Relaxed structures: P63/mmc MoTe2(0001) on P-3m1 Ge2Sb2Te5(0001)

4 cells of MoTe2(0001) on 3 of Ge2Sb2Te5(0001), with [2-1-10] along [1-100]; the film is strained by +3.6% and +3.6% in the plane and −2.2% along its normal. The learned potential PET-MAD placed the film on the substrate, for up to three pairs of terminations. DFT then relaxed up to 6 Å on each side of the interface, with the rest of the substrate held and the rest of the film rigid, and the same atoms of each slab alone.

The strained slab of P63/mmc MoTe2(0001) alone (16 Mo and 32 Te atoms), relaxed in r2SCAN+rVV10:
48
Lattice="0 7.3495 0 -6.3649 -3.6748 0 0 0 38.4" pbc="T T F"
Te -4.107 -0.024 7.081
Te -0.925 1.814 7.081
Te -4.107 3.651 7.081
Te -0.925 5.488 7.081
Mo -6.231 -0.022 8.834
Mo -3.049 1.816 8.834
Mo -6.231 3.653 8.834
Mo -3.049 5.491 8.834
Te -4.107 -0.022 10.586
Te -0.924 1.816 10.586
Te -4.107 3.653 10.586
Te -0.924 5.49 10.586
Te -6.234 -0.018 13.954
Te -3.051 1.819 13.954
Te -6.234 3.657 13.954
Te -3.051 5.494 13.954
Mo -4.111 -0.02 15.712
Mo -0.929 1.818 15.712
Mo -4.111 3.655 15.712
Mo -0.929 5.492 15.712
Te -6.234 -0.022 17.471
Te -3.052 1.815 17.471
Te -6.234 3.652 17.471
Te -3.052 5.49 17.471
Te -4.113 -0.022 20.936
Te -0.93 1.816 20.936
Te -4.113 3.653 20.936
Te -0.93 5.49 20.936
Mo -6.237 -0.022 22.695
Mo -3.054 1.816 22.695
Mo -6.237 3.653 22.695
Mo -3.054 5.49 22.695
Te -4.113 -0.024 24.45
Te -0.931 1.814 24.45
Te -4.113 3.651 24.45
Te -0.931 5.489 24.45
Te -6.235 -0.015 27.814
Te -3.053 1.822 27.814
Te -6.235 3.659 27.814
Te -3.053 5.497 27.814
Mo -4.114 -0.016 29.566
Mo -0.931 1.821 29.566
Mo -4.114 3.659 29.566
Mo -0.931 5.496 29.566
Te -6.235 -0.02 31.319
Te -3.053 1.817 31.319
Te -6.235 3.655 31.319
Te -3.053 5.492 31.319
